Relaxed structures: amorphous Bi60W40 oxide

A learned potential made each cell by melting and quenching, and DFT then relaxed it at 0 K.

A cell of the glass, with its volume free (Bi20O69W13), relaxed in r2SCAN+rVV10:
102
Lattice="11.947 0 0 0 11.947 0 0 0 11.947" pbc="T T T"
O 8.457 1.712 0.018
Bi 0.998 1.572 0.054
W 4.379 3.82 0.101
O 1.026 9.253 0.334
O 11.815 6.257 0.372
W 9.324 3.059 0.816
O 5.923 3.425 0.859
O 4.88 8.157 1.13
O 7.702 11.201 1.252
O 10.901 2.557 1.518
O 9.069 4.9 1.51
O 9.251 7.764 1.577
O 2.461 6.594 1.66
O 3.445 3.675 1.751
O 0.065 0.116 2.041
Bi 6.478 1.435 2.165
Bi 0.996 9.827 2.342
O 3.65 1.041 2.353
O 8.171 2.783 2.384
W 3.937 7.378 2.43
Bi 0.554 5.628 2.504
O 0.221 7.766 2.718
O 10.788 9.759 2.831
W 10.229 8.009 3.023
O 1.366 2.528 3.088
O 4.91 6.177 3.293
W 0.066 1.314 3.375
W 3.539 2.474 3.37
O 3.27 8.638 3.438
O 5.329 2.768 3.571
O 10.547 6.187 3.551
Bi 9.073 4.337 3.737
O 6.357 9.183 3.945
O 7.139 0.645 4.012
Bi 8.293 10.859 3.978
O 10.528 1.994 4.216
O 3.211 4.24 4.386
O 7.609 5.715 4.365
O 1.305 6.094 4.54
O 9.199 8.316 4.485
O 0.736 0.281 4.616
O 3.195 1.681 5.02
Bi 5.63 5.148 5.197
O 9.677 11.827 5.438
O 8.593 3.027 5.671
W 2.05 4.932 5.678
O 5.325 7.292 5.668
W 6.097 8.914 5.662
O 1.109 3.428 5.893
O 7.287 10.616 5.899
W 9.617 1.612 6.086
Bi 8.898 6.774 6.152
O 4.771 9.954 6.403
Bi 5.588 0.497 6.521
Bi 1.708 1.265 6.639
O 3.661 5.317 6.65
O 7.522 8.29 6.707
O 2.676 8.461 6.853
O 11.023 2.096 7.031
O 7.054 5.498 7.011
O 1.281 5.789 7.222
O 10.705 7.911 7.156
O 3.563 11.943 7.323
O 8.534 1.039 7.511
W 3.124 9.998 7.654
O 5.477 2.197 7.843
Bi 8.392 10.803 7.888
O 1.486 10.664 7.972
O 2.301 2.596 8.32
Bi 2.999 6.631 8.285
O 6.432 11.546 8.309
O 8.749 6.716 8.524
O 10.918 11.69 8.671
W 7.217 5.775 8.837
Bi 0.611 4.088 8.875
O 5.484 6.437 8.899
W 11.013 7.541 8.885
O 3.717 9.436 9.204
O 7.621 4.099 9.274
O 0.799 7.963 9.288
Bi 6.796 2.046 9.467
O 10.969 5.856 9.536
Bi 3.574 1.482 9.629
Bi 10.211 1.35 9.832
O 1.976 5.346 9.885
O 10.164 8.616 9.995
Bi 0.321 10.698 10.051
O 8.523 11.514 10.245
O 0.08 2.635 10.401
O 5.118 3.138 10.369
O 1.87 0.254 10.507
O 7.283 6.458 10.741
Bi 5.463 7.572 10.943
O 6.741 9.432 11.071
O 5.922 0.294 11.263
O 11.228 0.259 11.344
O 2.936 2.721 11.349
O 9.698 3.995 11.25
Bi 1.542 7.233 11.454
W 7.258 11.094 11.478
O 4.372 5.586 11.732
Bi 9.598 6.211 11.723

A cell of the glass, with its volume free (Bi20O69W13), relaxed in r2SCAN+rVV10:
102
Lattice="11.6659 0 0 0 11.6659 0 0 0 11.6659" pbc="T T T"
O 6.177 10.011 0.286
O 6.103 7.432 0.598
O 5.001 3.054 0.652
O 3.694 9.311 0.826
Bi 7.686 11.362 0.771
O 10.749 2.274 1.13
Bi 2.886 2.44 1.132
O 0.691 8.682 1.133
O 2.5 4.845 1.161
W 1.994 9.886 1.222
O 7.957 2.162 1.32
O 9.963 10.186 1.417
W 9.082 3.484 1.516
O 1.542 11.486 1.957
O 7.967 4.843 2.055
O 9.444 7.445 2.058
O 5.984 0.19 2.242
Bi 5.483 8.659 2.169
O 10.743 4.665 2.254
O 3.963 6.989 2.275
W 9.441 9.072 2.722
W 3.059 5.565 2.756
O 7.731 9.744 2.761
O 2.363 9.304 3.133
O 3.737 1.732 3.16
O 1.423 3.395 3.191
O 9.562 2.904 3.357
O 4.25 4.477 3.453
Bi 11.481 11.636 3.583
W 11.368 3.685 3.693
W 5.269 0.719 3.766
O 10.988 9.465 3.768
O 6.663 7.129 3.856
O 6.183 2.368 3.966
Bi 8.407 5.89 3.969
O 1.917 6.088 4.035
O 4.091 11.024 4.18
O 8.943 8.463 4.686
O 11.458 2.114 4.777
Bi 2.343 1.923 4.903
W 2.836 9.613 4.886
O 1.456 11.265 4.851
O 11.349 4.895 4.984
O 4.26 8.521 4.969
O 6.454 0.022 5.098
Bi 8.152 2.029 5.083
O 7.625 4.222 5.127
Bi 6.825 8.701 5.343
Bi 5.399 3.792 5.556
O 10.277 11.355 5.555
O 4.358 1.661 5.723
O 2.627 3.852 5.946
O 1.604 8.661 5.856
Bi 10.501 9.177 6.064
Bi 1.502 5.521 6.279
O 7 6.999 6.706
O 3.313 10.506 6.651
O 10.213 6.829 6.812
O 6.639 2.348 6.859
O 9.39 2.16 6.974
Bi 5.314 0.342 7.147
Bi 11.091 0.906 7.123
O 8.544 9.327 7.175
O 11.511 4.448 7.633
O 5.296 4.912 7.687
O 8.504 4.687 7.958
W 10.118 5.509 7.986
W 5.925 6.497 8.084
O 4.553 7.605 8.11
Bi 2.398 9.233 8.117
O 7.486 0.272 8.197
O 10.049 11.062 8.34
O 0.98 10.816 8.537
Bi 8.035 2.608 8.595
O 2.4 5.264 8.656
W 8.172 10.36 8.674
O 6.607 9.467 8.926
O 4.649 1.567 9.026
O 3.843 10.389 9.362
O 10.406 2.12 9.63
O 10.328 6.138 9.616
O 6.707 6.5 9.721
Bi 2.636 0.504 9.753
O 6.163 3.585 10.012
O 11.258 8.616 10
Bi 11.2 10.654 10.267
W 2.528 5.115 10.39
O 8.71 10.349 10.417
Bi 5.092 8.89 10.528
O 3.047 3.34 10.604
W 5.31 2.13 10.705
O 4.185 5.836 10.711
O 0.593 4.259 10.782
O 6.71 1.037 10.867
O 1.597 6.656 10.892
O 0.944 1.598 11.138
W 11.261 2.779 11.064
O 1.757 10.538 11.157
O 3.899 0.915 11.476
O 9.529 3.948 11.453
Bi 11.279 7.104 11.456
Bi 6.106 5.4 11.614

A cell of the glass, with its volume free (Bi18O66W13), relaxed in r2SCAN+rVV10:
97
Lattice="11.6239 0 0 0 11.6239 0 0 0 11.6239" pbc="T T T"
Bi 5.935 8.86 0.073
O 0.581 8.084 0.394
O 5.77 5.45 0.475
W 8.992 3.26 0.688
O 9.252 5.028 0.914
O 10.335 2.338 1.436
O 7.428 2.824 1.402
O 5.96 10.468 1.356
O 2.291 5.788 1.611
O 4.241 1.672 2.148
Bi 5.315 3.715 2.171
O 9.501 10.241 2.277
O 10.325 7.492 2.446
O 7.088 7.96 2.594
O 1.413 1.471 2.877
O 0.591 4.13 3.043
Bi 8.705 5.968 3.01
Bi 2.447 8.579 3.084
Bi 7.08 10.288 3.103
O 6.365 5.545 3.171
W 10.461 9.122 3.235
W 1.997 5.195 3.283
O 0.543 9.688 3.318
W 3.073 1.066 3.358
O 3.507 4.091 3.382
O 4.057 6.826 3.478
O 3.199 10.888 3.512
Bi 11.01 2.362 3.619
O 9.561 4.077 3.816
W 5.789 7.227 3.766
O 1.322 6.861 3.888
O 5.361 9.135 3.999
O 6.141 3.15 4.148
O 6.009 0.408 4.172
O 8.644 1.189 4.221
W 7.056 1.734 4.84
O 9.701 9.043 4.83
O 3.389 1.648 4.994
O 9.192 6.198 5.161
O 2.821 8.695 5.155
O 2.169 4.936 5.3
O 6.48 7.066 5.388
Bi 4.182 10.26 5.581
O 11.154 3.402 5.745
W 9.742 4.51 5.807
O 8.306 3.28 5.901
Bi 4.145 3.983 5.955
O 11.475 11.373 6.189
O 7.177 10.293 6.321
Bi 1.967 6.799 6.43
O 6.831 1.455 6.59
O 4.095 6.108 6.628
O 11.186 5.873 6.653
O 0.2 8.672 6.945
Bi 9.292 0.209 6.95
Bi 9.918 7.654 7.111
O 2.365 10.52 7.13
O 6.035 4.442 7.237
O 5.14 8.876 7.374
Bi 5.942 6.639 7.532
W 0.605 10.426 7.502
O 9.159 4.756 7.599
O 3.389 3.13 7.93
W 6.48 10.117 7.931
O 5.167 11.466 7.925
Bi 7.607 3.253 8.094
O 9.932 1.733 8.243
O 10.093 10.198 8.196
Bi 11.454 4.906 8.74
O 1.732 5.895 8.666
O 7.71 8.852 8.714
O 0.615 0.118 8.805
O 7.817 11.308 8.761
O 10.421 6.786 9.128
O 1.26 9.316 9.298
Bi 3.645 10.868 9.361
O 4.743 6.392 9.554
W 3.212 2.918 9.682
O 7.246 5.204 9.726
O 1.443 2.916 9.828
O 5.327 3.263 9.945
W 8.959 10.064 9.915
O 5.513 9.997 9.974
Bi 11.032 1.383 10.073
O 3.604 1.251 10.233
W 5.61 5.027 10.387
O 10.485 9.179 10.454
O 9.061 2.972 10.575
O 9.391 11.598 10.703
O 3.4 4.433 10.831
Bi 2.222 6.287 10.823
O 0.231 5.494 10.983
W 1.014 9.614 11.067
Bi 10.333 7.019 11.303
O 7.995 9.255 11.26
O 2.75 9.719 11.517
O 0.377 11.181 11.54

A cell of the glass, with its volume free (Bi20O69W13), relaxed in r2SCAN+rVV10:
102
Lattice="11.8687 0 0 0 11.8687 0 0 0 11.8687" pbc="T T T"
O 4.967 1.071 0.023
O 1.296 8.017 0.023
O 2.37 5.61 0.097
W 9.527 7.733 0.099
W 0.465 9.963 0.524
W 3.489 8.6 0.57
O 2.647 10.2 0.55
O 10.588 9.579 0.667
O 1.973 2.925 0.83
O 5.206 8.919 0.924
O 8.056 8.263 1.097
O 10.671 7.04 1.303
O 0.576 11.591 1.258
Bi 2.638 0.778 1.439
O 6.972 4.357 1.516
Bi 5.485 5.855 1.664
O 6.948 10.927 1.659
Bi 1.007 6.679 1.823
O 3.2 7.459 1.936
O 0.829 8.906 2.166
O 4.367 11.569 2.512
O 6.193 1.851 2.756
W 6.079 0.047 2.858
O 4.241 4.561 2.889
O 11.687 4.257 2.972
Bi 8.064 3.053 3.173
Bi 7.218 8.653 3.257
O 8.376 0.558 3.419
O 2.341 1.273 3.424
O 6.19 6.818 3.359
O 9.106 5.121 3.656
Bi 11.115 9.15 3.691
O 11.648 6.911 3.897
W 10.811 5.27 4.109
O 9.052 7.92 4.116
O 11.208 11.79 4.246
Bi 0.739 2.07 4.487
O 6.184 11.118 4.482
W 3.786 4.155 4.598
O 9.989 2.197 4.724
O 2.02 4.008 4.709
W 9.504 0.255 4.781
O 1.029 9.349 4.866
O 4.573 2.653 5.169
O 7.471 3.323 5.246
O 9.02 10.397 5.169
O 11.021 4.547 5.726
O 4.311 5.447 5.661
O 7.086 8.554 5.67
O 10.798 8.525 5.973
Bi 3.615 0.145 6.092
W 8.929 8.151 6.064
O 1.828 1.392 6.22
Bi 5.003 7.704 6.301
O 8.813 0.81 6.466
Bi 9.184 3.104 6.516
O 8.867 6.486 6.593
W 0.599 9.541 6.649
O 5.648 0.817 6.827
Bi 6.967 10.922 6.79
O 2.315 10.215 6.887
O 11.477 10.911 7.104
Bi 5.702 2.889 7.236
O 5.023 9.849 7.277
O 6.122 6.552 7.709
O 8.764 9.013 7.684
O 3.712 3.245 7.759
O 3.671 7.618 8.05
O 0.61 8.443 8.102
O 3.392 0.4 8.37
Bi 1.985 2.225 8.381
Bi 3.415 9.699 8.756
O 8.383 2.29 8.867
O 9.742 4.917 8.934
Bi 8.017 6.62 9.066
O 7.449 11.261 9.064
Bi 10.513 9.742 9.299
O 5.754 1.863 9.42
Bi 4.836 6.303 9.463
W 8.457 0.736 9.748
O 11.338 2.764 9.731
O 2.041 4.184 9.767
O 6.776 4.99 9.827
O 10.106 0.057 9.852
Bi 0.909 6.814 10.115
W 4.517 0.844 10.205
O 6.308 7.799 10.178
O 4.839 10.88 10.184
W 10.431 4.106 10.365
O 10.875 7.754 10.412
O 2.938 1.816 10.451
O 8.841 9.062 10.638
O 0.549 10.2 10.595
O 3.63 7.955 10.775
O 11.651 5.218 11.16
O 8.829 6.26 11.267
Bi 6.776 9.681 11.252
O 7.859 0.979 11.384
Bi 6.928 3.396 11.351
W 2.729 3.937 11.419
O 9.184 3.484 11.512
O 4.523 3.992 11.492

A cell of the glass, with its volume free (Bi20O69W13), relaxed in r2SCAN+rVV10:
102
Lattice="11.6317 0 0 0 11.6317 0 0 0 11.6317" pbc="T T T"
O 5.146 2.269 0.126
W 8.722 3.313 0.405
O 1.62 7.123 0.599
O 11.423 8.925 0.624
O 9.881 11.32 0.554
Bi 1.832 10.267 0.728
O 8.52 5.018 0.817
W 11.448 6.992 0.87
O 2.182 0.673 1.134
O 10.275 2.669 1.067
O 4.961 6.975 1.052
Bi 7.561 7.026 1.093
O 9.637 7.515 1.566
O 7.768 2.619 1.816
O 3.028 2.908 1.927
O 7.328 9.289 1.853
O 5.726 0.168 2.115
Bi 10.055 9.792 2.089
O 11.574 5.872 2.276
Bi 2.348 5.084 2.472
Bi 5.115 2.582 2.649
O 0.351 10.836 2.772
W 6.708 10.593 2.921
Bi 9.701 1.773 3.037
O 4.54 4.825 3.082
O 7.235 6.364 3.102
O 2.635 9.513 3.244
Bi 1.804 1.478 3.328
O 11.509 8.457 3.462
O 1.269 3.661 3.726
O 8.155 11.388 3.662
O 3.876 1.212 3.903
O 9.767 3.721 3.87
Bi 5.132 6.73 3.905
O 2.733 6.512 4.123
Bi 10.344 6.769 4.191
W 1.166 9.737 4.184
O 5.819 9.875 4.291
Bi 7.679 4.458 4.514
O 11.119 1.532 4.71
O 5.631 3.02 4.909
O 0.387 6.007 5.21
O 1.785 11.25 5.167
Bi 11.599 3.745 5.41
O 1.498 8.47 5.526
Bi 4.216 11.357 5.54
O 6.227 5.843 5.591
O 11.073 10.242 5.556
O 9.091 5.405 5.852
O 6.338 0.579 6.016
W 2.251 6.504 5.961
O 1.524 2.218 6.099
O 9.9 7.662 6.271
Bi 8.081 10.974 6.285
O 7.668 3.057 6.411
O 2.429 4.769 6.382
O 3.917 7.102 6.373
Bi 11.628 0.522 6.56
W 5.901 2.482 6.597
O 4.176 1.591 6.763
O 9.277 0.902 6.987
Bi 11.45 8.85 7.223
O 5.162 3.86 7.549
W 9.131 6.271 7.548
Bi 5.755 6.137 7.648
O 1.415 7.002 7.572
O 7.544 7.631 7.594
Bi 2.632 2.818 7.741
O 4.393 10.585 7.825
O 7.802 5.179 8.168
O 10.508 5.382 8.26
O 7.463 10.268 8.271
O 2.022 0.682 8.425
Bi 8.763 2.545 8.439
O 6.687 1.773 8.493
O 1.949 9.573 8.488
O 0.184 3.028 8.592
O 10.502 10.399 8.642
O 9.557 7.676 8.905
W 3.056 10.908 8.944
W 8.002 8.801 9.186
O 1.456 5.258 9.541
O 4.332 1.09 9.565
Bi 1.651 7.376 9.676
O 3.767 7.046 9.831
O 9.829 1.052 9.861
W 11.607 4.207 9.919
O 6.736 8.123 10.166
W 5.96 1.419 10.313
O 9.825 3.843 10.394
W 10.37 11.085 10.381
O 9.005 9.638 10.52
O 5.996 5.367 10.569
O 7.617 2.554 10.702
O 3.342 10.472 10.686
O 0.53 11.087 10.72
O 6.518 11.53 10.839
O 11.061 6.087 11.011
W 4.531 6.064 11.202
O 0.755 3.379 11.287
Bi 2.836 2.294 11.492
O 3.449 4.72 11.618
